Relaxed point defects in CuYO2 (R-3m)

Each is one defect in a periodic cell, named by the atoms that it adds and removes. Nearby atoms may have rearranged, and its site needn't be the most stable one. Unless it was free, the lattice is the bulk crystal's, which may come from another functional.

Y in place of one Cu atom (Cu15O32Y17, charge +1, atomic moments summing to 0.8 μB), loosely relaxed in r2SCAN:
64
Lattice="7.0656 -4.0793 -5.6671 0 8.1586 -5.6671 7.0656 4.0793 5.6671" pbc="T T T"
O 7.131 4.217 -9.59
Y 8.824 3.016 -8.47
Y 7.052 -0.034 -8.444
Y 7.047 6.091 -8.153
O 7.009 2.067 -7.555
O 5.222 4.99 -7.451
O 8.897 5.042 -7.416
Cu 8.949 -0.12 -5.716
Cu 7.266 1.882 -5.729
Cu 10.399 1.894 -5.664
Cu 3.578 2.182 -5.692
Cu 5.334 -1.065 -5.57
Cu 1.855 4.967 -5.582
Cu 5.14 4.971 -5.633
Cu 8.924 5.051 -5.607
O 8.638 -1.322 -4.045
O 3.459 8.143 -3.966
O 6.993 2.043 -3.909
O 3.567 2.111 -3.873
O 12.354 5.01 -3.857
O 10.558 8.16 -3.937
O 5.353 -1.087 -3.768
O 10.661 2.098 -3.833
O 1.784 4.992 -3.757
O 5.213 5.02 -3.822
O 8.848 5.066 -3.802
O 7.082 8.23 -3.831
Y 8.812 1.007 -3.029
Y 12.371 7.128 -3.004
Y 5.294 7.123 -2.924
Y 5.303 1.021 -2.84
Y 7.044 4.047 -2.843
Y 8.83 7.132 -2.836
Y 10.572 10.15 -2.841
Y 10.592 4.065 -2.743
Y 7.06 10.203 -2.659
Y 3.519 4.053 -2.632
O 3.449 0.009 -1.899
O 10.504 -0.042 -1.91
O 8.796 2.965 -1.853
O 7.03 6.117 -1.871
O 7.106 0.058 -1.796
O 3.571 6.199 -1.828
O 10.647 6.169 -1.838
O 5.225 9.13 -1.823
O 5.323 3.005 -1.75
O 12.39 2.991 -1.702
O 8.858 9.145 -1.733
O 1.622 2.72 -1.641
Cu 3.514 -0.045 -0.098
Cu 10.449 -0.003 -0.086
Cu 6.996 6.166 -0.063
Cu 7.15 0.122 0.022
Y 0.807 1.255 0.009
Cu 8.768 2.872 -0.042
Cu 5.225 9.058 -0.006
Cu 5.312 3.039 0.061
O 6.985 6.145 1.747
O 8.776 2.937 1.776
O 5.339 3.03 1.877
Y 8.821 5.068 2.461
Y 3.504 2.012 2.781
Y 5.277 5.076 2.823
O 7.173 4.208 3.921

Cu in place of one O atom (Cu17O31Y16, charge -1), relaxed in r2SCAN:
64
Lattice="7.0656 -4.0793 -5.6671 0 8.1586 -5.6671 7.0656 4.0793 5.6671" pbc="T T T"
Y 10.612 6.125 -8.316
O 7.024 2.137 -7.572
O 5.363 5.011 -7.566
O 8.736 5.041 -7.493
Cu 10.523 1.954 -5.658
Cu 7.05 2.149 -5.734
Cu 5.381 5.025 -5.73
Cu 8.69 5.006 -5.673
Cu 6.951 8.151 -5.656
Cu 8.876 -0.924 -5.631
Cu 12.486 5.815 -5.64
Cu 11.254 7.939 -5.636
Cu 3.638 8.149 -5.633
Cu 13.671 7.908 -5.472
O 3.483 2.011 -3.853
O 7.04 2.037 -3.908
O 5.285 5.075 -3.904
O 8.79 5.07 -3.863
O 5.271 -1.033 -3.834
O 8.876 -0.97 -3.799
O 10.564 2.018 -3.849
O 12.301 4.958 -3.834
O 1.747 5.078 -3.836
O 7.029 8.144 -3.847
O 3.6 8.169 -3.802
O 10.444 8.175 -3.828
Y 12.227 7.059 -2.973
Y 5.269 1.019 -2.879
Y 3.517 4.051 -2.872
Y 7.043 -1.981 -2.822
Y 8.829 1.031 -2.778
Y 12.343 0.973 -2.76
Y 10.578 4.045 -2.83
Y 7.037 4.061 -2.835
Y 14.073 4.072 -2.85
Y 1.807 7.088 -2.827
Y 5.31 7.131 -2.78
Y 8.791 7.133 -2.834
Y 10.565 10.149 -2.842
Y 7.016 10.204 -2.752
Y 1.722 0.994 -2.692
O 3.582 -0.028 -1.784
O 7.021 0.007 -1.806
O 10.516 0.044 -1.758
O 5.269 3.037 -1.802
O 12.345 3.022 -1.78
O 1.765 3.115 -1.782
O 8.781 3.065 -1.776
O 3.518 6.078 -1.808
O 7.046 6.069 -1.778
O 10.537 6.084 -1.817
O 8.79 9.173 -1.781
O 5.298 9.082 -1.749
Cu 12.364 2.924 0.025
Cu 5.245 3.02 0.025
Cu 8.775 3.119 0.042
Cu 7.094 6.036 0.039
Cu 10.531 6.086 -0.001
Cu 8.74 9.226 0.024
Cu 1.453 0.841 0.685
O 5.228 3.015 1.847
O 8.824 3.062 1.854
O 7.064 6.108 1.851
O 7.047 4.071 3.828

Cu in place of one O atom (Cu17O31Y16, charge -3), loosely relaxed in r2SCAN:
64
Lattice="7.0656 -4.0793 -5.6671 0 8.1586 -5.6671 7.0656 4.0793 5.6671" pbc="T T T"
Cu 7.068 3.149 -10.57
Y 7.066 -0.009 -8.459
Y 3.565 6.136 -8.443
Y 10.572 6.137 -8.442
O 5.476 5.081 -7.582
O 8.662 5.078 -7.587
O 7.069 2.074 -7.421
Cu 7.066 -3.097 -5.97
Cu 5.535 5.081 -5.753
Cu 8.599 5.081 -5.757
Cu 7.069 8.002 -5.691
Cu 7.068 2.118 -5.597
O 5.353 5.137 -3.935
O 8.778 5.137 -3.938
O 7.068 8.11 -3.888
O 5.201 -0.877 -3.819
O 8.936 -0.876 -3.82
O 3.577 1.979 -3.826
O 7.069 2.016 -3.78
O 10.557 1.982 -3.826
O 1.809 5.056 -3.823
O 12.318 5.057 -3.822
O 3.567 8.137 -3.765
O 10.569 8.135 -3.763
Y 7.068 -2.016 -3.227
Y 3.557 4.049 -2.924
Y 7.069 4.081 -2.853
Y 10.574 4.051 -2.921
Y 5.303 7.173 -2.826
Y 8.833 7.172 -2.824
Y 1.791 1.018 -2.654
Y 5.269 0.975 -2.66
Y 8.868 0.978 -2.66
Y 12.343 1.018 -2.658
Y 1.862 7.074 -2.741
Y 12.276 7.079 -2.744
O 7.072 -0.116 -1.825
O 5.312 3.116 -1.8
O 8.825 3.118 -1.792
O 1.861 3.18 -1.845
O 12.274 3.181 -1.845
O 3.623 6.044 -1.781
O 10.518 6.047 -1.781
O 7.068 6.104 -1.772
O 5.355 9.209 -1.8
O 8.78 9.209 -1.8
O 3.525 -0.025 -1.654
O 10.61 -0.028 -1.65
Cu 1.66 2.66 -0.002
Cu 12.472 2.657 -0.001
Cu 5.268 3.164 0.011
Cu 8.867 3.166 0.018
Cu 3.569 6.016 0.034
Cu 10.567 6.016 0.034
Cu 5.509 9.488 0.031
Cu 8.622 9.481 0.03
Cu 7.067 6.07 0.052
Cu 2.304 0.189 0.25
Cu 11.826 0.183 0.235
O 5.209 3.064 1.808
O 8.925 3.065 1.814
O 7.066 6.15 1.863
Y 7.066 2.07 2.729
O 7.066 3.995 3.647

Cu in place of one O atom (Cu17O31Y16, charge +2, atomic moments summing to 0.7 μB), loosely relaxed in r2SCAN:
64
Lattice="7.0656 -4.0793 -5.6671 0 8.1586 -5.6671 7.0656 4.0793 5.6671" pbc="T T T"
Y 3.534 6.085 -8.465
Y 10.597 6.087 -8.466
O 7.067 2.077 -7.508
O 5.385 5.027 -7.527
O 8.751 5.029 -7.525
Cu 7.069 -2.807 -5.821
Cu 7.065 2.087 -5.676
Cu 5.402 5.038 -5.694
Cu 8.73 5.04 -5.692
Cu 5.353 -1.076 -5.624
Cu 8.779 -1.073 -5.623
Cu 3.499 8.117 -5.624
Cu 7.066 8.128 -5.637
Cu 10.632 8.116 -5.625
O 7.064 2.008 -3.858
O 5.298 5.074 -3.877
O 8.83 5.077 -3.875
O 5.293 -1.024 -3.819
O 8.837 -1.02 -3.818
O 3.523 1.998 -3.833
O 10.607 1.997 -3.833
O 1.771 5.062 -3.83
O 12.355 5.061 -3.832
O 3.537 8.118 -3.807
O 7.065 8.129 -3.831
O 10.592 8.117 -3.808
Y 7.065 10.163 -2.874
Y 1.784 0.977 -2.814
Y 5.289 1.024 -2.797
Y 8.841 1.026 -2.795
Y 12.349 0.977 -2.815
Y 3.556 4.033 -2.847
Y 10.573 4.033 -2.846
Y 7.066 4.057 -2.835
Y 5.323 7.102 -2.818
Y 8.808 7.103 -2.817
Y 7.067 -1.94 -2.739
Y 1.863 7.049 -2.739
Y 12.269 7.049 -2.74
O 3.539 -0.035 -1.772
O 7.065 0.006 -1.778
O 10.597 -0.035 -1.773
O 1.768 3.034 -1.765
O 12.364 3.032 -1.768
O 5.299 3.053 -1.793
O 8.833 3.054 -1.791
O 3.556 6.063 -1.785
O 7.067 6.084 -1.78
O 10.577 6.064 -1.784
O 5.317 9.162 -1.778
O 8.814 9.161 -1.777
Cu 5.304 3.065 0.022
Cu 8.827 3.065 0.023
Cu 3.549 6.049 0.026
Cu 7.065 6.049 0.039
Cu 10.583 6.049 0.026
Cu 5.416 9.253 0.031
Cu 8.711 9.254 0.032
Cu 7.063 11.176 0.111
O 5.289 3.034 1.839
O 8.841 3.034 1.839
O 7.065 6.069 1.86
Y 7.065 8.125 2.85
O 7.067 4.035 4.032

Cu in place of one O atom (Cu17O31Y16, charge -2, atomic moments summing to 0.8 μB), relaxed in r2SCAN:
64
Lattice="7.0656 -4.0793 -5.6671 0 8.1586 -5.6671 7.0656 4.0793 5.6671" pbc="T T T"
Cu 7.065 3.113 -10.652
Y 7.066 -0.012 -8.456
Y 3.553 6.135 -8.416
Y 10.583 6.136 -8.416
O 5.475 5.081 -7.572
O 8.664 5.078 -7.575
O 7.069 2.092 -7.443
Cu 7.066 -3.062 -5.928
Cu 5.525 5.069 -5.742
Cu 8.61 5.067 -5.744
Cu 7.068 8.011 -5.695
Cu 7.068 2.128 -5.613
Cu 11.819 8.328 -5.427
O 5.341 5.121 -3.926
O 8.791 5.121 -3.927
O 7.068 8.128 -3.892
O 5.209 -0.911 -3.827
O 8.933 -0.906 -3.826
O 3.571 1.992 -3.835
O 7.068 2.012 -3.795
O 10.561 1.995 -3.835
O 1.789 5.061 -3.817
O 12.337 5.059 -3.815
O 3.569 8.154 -3.766
O 10.567 8.152 -3.765
Y 7.071 -2.005 -3.165
Y 3.56 4.05 -2.912
Y 10.571 4.051 -2.908
Y 7.068 4.078 -2.847
Y 5.309 7.167 -2.84
Y 8.827 7.166 -2.84
Y 1.798 1.002 -2.688
Y 5.265 0.983 -2.681
Y 8.872 0.986 -2.678
Y 12.338 1 -2.699
Y 1.874 7.082 -2.744
Y 12.264 7.086 -2.746
O 7.071 -0.117 -1.835
O 1.841 3.145 -1.824
O 5.306 3.104 -1.799
O 8.83 3.106 -1.79
O 12.294 3.139 -1.824
O 3.613 6.051 -1.79
O 7.069 6.106 -1.782
O 10.526 6.054 -1.789
O 5.359 9.206 -1.79
O 8.775 9.205 -1.79
O 3.527 -0.011 -1.662
O 10.614 -0.012 -1.659
Cu 1.719 2.745 0.007
Cu 12.413 2.746 0.007
Cu 5.265 3.147 0.011
Cu 8.868 3.15 0.02
Cu 3.566 6.033 0.024
Cu 10.567 6.033 0.025
Cu 7.068 6.088 0.041
Cu 5.477 9.427 0.038
Cu 8.651 9.425 0.037
Cu 2.312 0.183 0.255
O 5.217 3.054 1.811
O 8.917 3.057 1.819
O 7.068 6.154 1.854
Y 7.067 2.075 2.742
O 7.066 4.028 3.674

Cu in place of one O atom (Cu17O31Y16, charge -4, atomic moments summing to 0.7 μB), loosely relaxed in r2SCAN:
64
Lattice="7.0656 -4.0793 -5.6671 0 8.1586 -5.6671 7.0656 4.0793 5.6671" pbc="T T T"
Cu 7.067 3.426 -10.457
Y 3.546 6.097 -8.411
Y 10.591 6.097 -8.408
O 7.067 2.001 -7.458
O 5.439 5.063 -7.543
O 8.699 5.058 -7.543
Cu 7.069 -2.955 -6.065
Cu 5.509 5.04 -5.722
Cu 8.625 5.038 -5.722
Cu 7.068 8.061 -5.657
Cu 7.067 2.04 -5.634
O 5.333 5.075 -3.907
O 8.798 5.076 -3.905
O 5.221 -0.932 -3.827
O 8.919 -0.932 -3.828
O 3.613 2 -3.824
O 7.065 1.977 -3.811
O 10.519 2.002 -3.822
O 1.927 5.031 -3.843
O 12.206 5.034 -3.838
O 3.55 8.131 -3.814
O 10.581 8.129 -3.818
O 7.066 8.172 -3.848
Y 7.07 -2.109 -3.213
Y 7.067 4.044 -2.862
Y 5.29 7.17 -2.864
Y 8.844 7.17 -2.863
Y 1.806 1.002 -2.753
Y 12.328 1.003 -2.754
Y 3.553 4.042 -2.833
Y 10.581 4.044 -2.831
Y 1.84 7.055 -2.785
Y 12.295 7.062 -2.788
Y 5.278 0.943 -2.671
Y 8.856 0.944 -2.672
Y 7.067 10.194 -2.609
O 1.778 3.13 -1.872
O 12.36 3.13 -1.872
O 7.07 -0.135 -1.798
O 5.348 3.055 -1.754
O 8.788 3.055 -1.752
O 3.626 6.061 -1.766
O 7.066 6.081 -1.846
O 10.514 6.063 -1.768
O 3.524 -0.014 -1.698
O 10.614 -0.015 -1.7
O 5.243 9.095 -1.74
O 8.891 9.096 -1.743
Cu 1.722 2.807 -0.02
Cu 12.416 2.805 -0.02
Cu 3.529 6.029 0.041
Cu 10.605 6.03 0.039
Cu 7.066 6.06 -0.036
Cu 5.822 9.771 0.045
Cu 8.313 9.772 0.042
Cu 5.319 3.074 0.062
Cu 8.814 3.074 0.063
Cu 11.861 0.245 0.243
Cu 2.272 0.247 0.251
O 7.064 6.147 1.759
O 5.248 2.994 1.862
O 8.886 2.994 1.863
Y 7.068 8.194 2.64
O 7.067 4.129 3.58

Cu in place of one Y atom (Cu17O32Y15, charge -2), relaxed in r2SCAN:
64
Lattice="7.0656 -4.0793 -5.6671 0 8.1586 -5.6671 7.0656 4.0793 5.6671" pbc="T T T"
O 7.066 4.057 -9.546
Y 3.537 6.103 -8.482
Y 10.596 6.103 -8.482
O 5.337 5.076 -7.552
O 7.064 2.043 -7.543
O 8.799 5.078 -7.548
Cu 5.153 5.19 -5.76
Cu 8.979 5.191 -5.756
Cu 7.066 1.837 -5.749
Cu 3.546 2.006 -5.653
Cu 10.584 2.005 -5.651
Cu 1.778 5.1 -5.679
Cu 3.559 8.133 -5.653
Cu 7.066 8.124 -5.667
Cu 10.575 8.132 -5.653
O 7.066 1.681 -3.98
O 4.994 5.276 -3.998
O 9.133 5.274 -3.994
O 5.272 -1.026 -3.862
O 8.86 -1.026 -3.864
O 1.748 5.077 -3.867
O 12.38 5.075 -3.869
O 7.065 8.163 -3.863
O 3.527 2.017 -3.843
O 10.605 2.016 -3.842
O 3.536 8.172 -3.844
O 10.592 8.171 -3.843
Y 7.068 -2.041 -2.898
Y 5.331 1.036 -2.853
Y 8.801 1.034 -2.854
Y 3.585 4.097 -2.884
Y 10.545 4.096 -2.884
Y 1.783 7.118 -2.866
Y 12.347 7.117 -2.869
Y 1.784 1.018 -2.791
Y 12.35 1.018 -2.791
Y 5.338 7.057 -2.822
Y 8.79 7.056 -2.82
Y 7.068 10.17 -2.834
O 7.068 -0.052 -1.804
O 3.551 -0.013 -1.797
O 10.587 -0.014 -1.797
O 5.221 3.048 -1.763
O 8.908 3.046 -1.764
O 1.769 3.068 -1.82
O 12.364 3.067 -1.82
O 3.507 6.109 -1.787
O 10.624 6.107 -1.789
O 5.301 9.183 -1.821
O 8.834 9.182 -1.821
Cu 7.065 3.395 -1.697
O 7.061 6.278 -1.735
Cu 1.787 3.096 -0.009
Cu 12.345 3.094 -0.008
Cu 7.065 6.129 0.042
Cu 5.289 9.179 -0.013
Cu 7.066 12.2 -0.011
Cu 5.207 3.061 0.051
Cu 8.924 3.062 0.05
O 5.289 3.063 1.855
O 8.845 3.065 1.854
O 7.065 6.076 1.856
Y 7.065 8.146 2.824
O 7.067 4.06 3.856

Cu in place of one Y atom (Cu17O32Y15, charge -1, atomic moments summing to 1 μB), loosely relaxed in r2SCAN:
64
Lattice="7.0656 -4.0793 -5.6671 0 8.1586 -5.6671 7.0656 4.0793 5.6671" pbc="T T T"
O 7.064 4.051 -9.514
Y 7.065 -0.016 -8.485
O 5.316 5.103 -7.519
O 8.819 5.101 -7.518
O 7.068 2.034 -7.419
Cu 5.291 5.107 -5.702
Cu 8.825 5.093 -5.7
Cu 3.536 8.131 -5.652
Cu 10.596 8.127 -5.65
Cu 3.544 1.991 -5.645
Cu 10.586 1.99 -5.644
Cu 7.072 2.202 -5.595
Cu 7.066 8.106 -5.646
O 5.288 -0.986 -3.851
O 5.214 5.115 -3.911
O 8.884 5.09 -3.906
O 8.845 -0.983 -3.848
O 3.536 2.017 -3.833
O 10.593 2.013 -3.832
O 7.072 2.23 -3.77
O 1.748 5.091 -3.841
O 12.38 5.089 -3.843
O 3.546 8.125 -3.838
O 7.066 8.102 -3.824
O 10.577 8.119 -3.836
Y 7.067 -2.026 -2.879
Y 1.77 1.004 -2.823
Y 5.326 1.081 -2.781
Y 8.811 1.079 -2.769
Cu 7.072 4.007 -2.808
Y 3.587 4.071 -2.839
Y 10.545 4.067 -2.844
Y 5.321 7.024 -2.824
Y 8.807 7.017 -2.825
Y 1.776 7.117 -2.817
Y 12.355 7.117 -2.816
Y 3.54 10.18 -2.834
Y 7.066 10.151 -2.808
Y 10.593 10.179 -2.833
O 7.065 5.844 -1.864
O 3.544 -0.008 -1.799
O 7.066 -0.012 -1.799
O 10.6 -0.011 -1.797
O 1.762 3.036 -1.807
O 12.37 3.036 -1.812
O 5.296 3.071 -1.781
O 8.852 3.068 -1.772
O 3.523 6.094 -1.787
O 10.608 6.089 -1.79
O 5.299 9.135 -1.803
O 8.833 9.13 -1.804
Cu 1.79 3.066 0.008
Cu 5.331 3.092 0.016
Cu 8.81 3.088 0.022
Cu 12.344 3.065 0.004
Cu 7.065 5.89 -0.042
Cu 5.324 9.166 0.009
Cu 8.809 9.166 0.01
Cu 7.067 12.193 0.009
O 5.311 3.038 1.836
O 8.821 3.035 1.839
O 7.066 6.096 1.783
Y 5.297 5.083 2.842
O 7.066 4.057 3.863

One interstitial Cu atom (Cu33O64Y32, charge +1), loosely relaxed in r2SCAN:
129
Lattice="-7.0656 -4.0793 11.3342 0 8.1586 11.3342 -7.0656 4.0793 -11.3342" pbc="T T T"
Cu -7.074 4.075 -11.317
O -7.07 4.077 -9.504
Y -8.834 3.058 -8.483
Y -5.299 3.059 -8.492
Y -7.065 6.119 -8.493
Cu -5.299 5.1 -5.656
Cu -10.599 2.039 -5.639
O -10.608 2.034 -3.829
O -7.061 2.039 -3.848
O -3.536 2.039 -3.849
O -8.831 5.104 -3.849
O -5.299 5.1 -3.842
O -7.068 8.157 -3.849
Y -12.364 1.02 -2.779
Y -8.839 1.029 -2.829
Y -5.299 1.045 -2.825
Y -10.594 4.069 -2.83
Y -7.063 4.082 -2.819
Y -3.535 4.082 -2.819
Y -8.81 7.127 -2.825
Y -5.299 7.136 -2.819
O -8.829 3.062 -1.81
O -5.299 3.052 -1.799
O -7.072 6.124 -1.797
Cu -10.59 -0.005 0.018
Cu -7.056 0.013 0.03
Cu -3.543 0.013 0.028
Cu -8.834 3.059 0.002
Cu -5.299 3.071 0.019
Cu -10.582 6.122 0.029
Cu -7.056 6.114 0.019
Cu -3.543 6.114 0.019
Cu -8.826 9.163 0.028
Cu -5.299 9.182 0.003
O -10.594 -0.002 1.831
O -7.056 -0.011 1.837
O -3.542 -0.011 1.836
O -12.364 3.065 1.83
O -8.837 3.056 1.812
O -5.299 3.086 1.834
O -1.76 3.056 1.812
O -10.603 6.133 1.837
O -7.042 6.106 1.834
O -3.556 6.106 1.834
O -8.845 9.175 1.836
O -5.299 9.184 1.813
Y -10.598 2.04 2.842
Y -7.066 2.035 2.819
Y -3.531 2.034 2.818
Y -8.837 5.101 2.818
Y -7.07 8.163 2.82
Y -8.831 -1.021 2.852
Y -5.298 -1.02 2.885
Y -12.365 5.101 2.852
Y -5.299 5.098 2.898
Y -10.597 8.159 2.885
O -12.365 1.02 3.866
O -8.826 1.025 3.863
O -5.299 1.039 3.878
O -1.772 1.024 3.862
O -10.591 4.083 3.863
O -7.107 4.056 3.872
O -3.49 4.055 3.871
O -8.815 7.129 3.879
O -5.299 7.184 3.873
O -7.065 10.191 3.863
Cu -7.064 -2.041 5.694
Cu -8.821 1.048 5.673
Cu -5.299 1.049 5.695
Cu -1.778 1.048 5.673
Cu -7.206 4.001 5.673
Cu -3.388 3.998 5.671
Cu -10.568 4.076 5.674
Cu -0.031 4.076 5.673
Cu -12.365 7.141 5.694
Cu -8.807 7.125 5.695
Cu -1.789 7.125 5.694
Cu -5.3 7.285 5.674
Cu -7.049 10.177 5.674
Cu -3.549 10.177 5.673
Cu -5.295 5.084 6.536
O -7.054 -2.045 7.503
O -8.832 1.025 7.485
O -5.299 1.055 7.515
O -10.595 4.077 7.486
O -7.01 4.111 7.492
O -3.587 4.111 7.49
O -8.802 7.123 7.515
O -5.299 7.076 7.492
O -1.795 7.123 7.514
O -12.364 7.152 7.504
Y -8.823 -3.05 8.504
Y -7.069 -0.011 8.503
Y -8.853 3.048 8.51
Y -14.119 6.122 8.504
Y -10.61 6.122 8.504
Y -5.299 3.011 8.668
Y -7.107 6.144 8.664
Y -3.491 6.144 8.663
O -8.834 -1.018 9.523
O -5.299 -1.002 9.537
O -10.592 2.044 9.536
O -7.1 2.031 9.549
O -3.499 2.032 9.549
O -12.365 5.096 9.524
O -8.856 5.074 9.548
O -1.743 5.075 9.547
O -10.584 8.151 9.538
O -7.056 8.193 9.55
O -3.542 8.193 9.548
O -5.299 5.1 9.586
Cu -8.828 -1.022 11.336
Cu -5.299 -1.009 11.352
Cu -7.082 2.041 11.362
Cu -8.839 5.084 11.362
Cu -5.298 5.1 11.398
O -7.06 2.053 13.17
O -8.819 5.096 13.17
O -5.299 5.099 13.203
Y -8.827 1.022 14.151
Y -10.594 4.083 14.154
Y -7.066 4.079 14.218
O -7.074 0.003 15.196
O -8.849 3.049 15.212
O -5.299 3.052 15.22
O -10.6 6.111 15.197
O -7.073 6.123 15.22
O -3.525 6.123 15.222
O -7.08 4.072 20.871
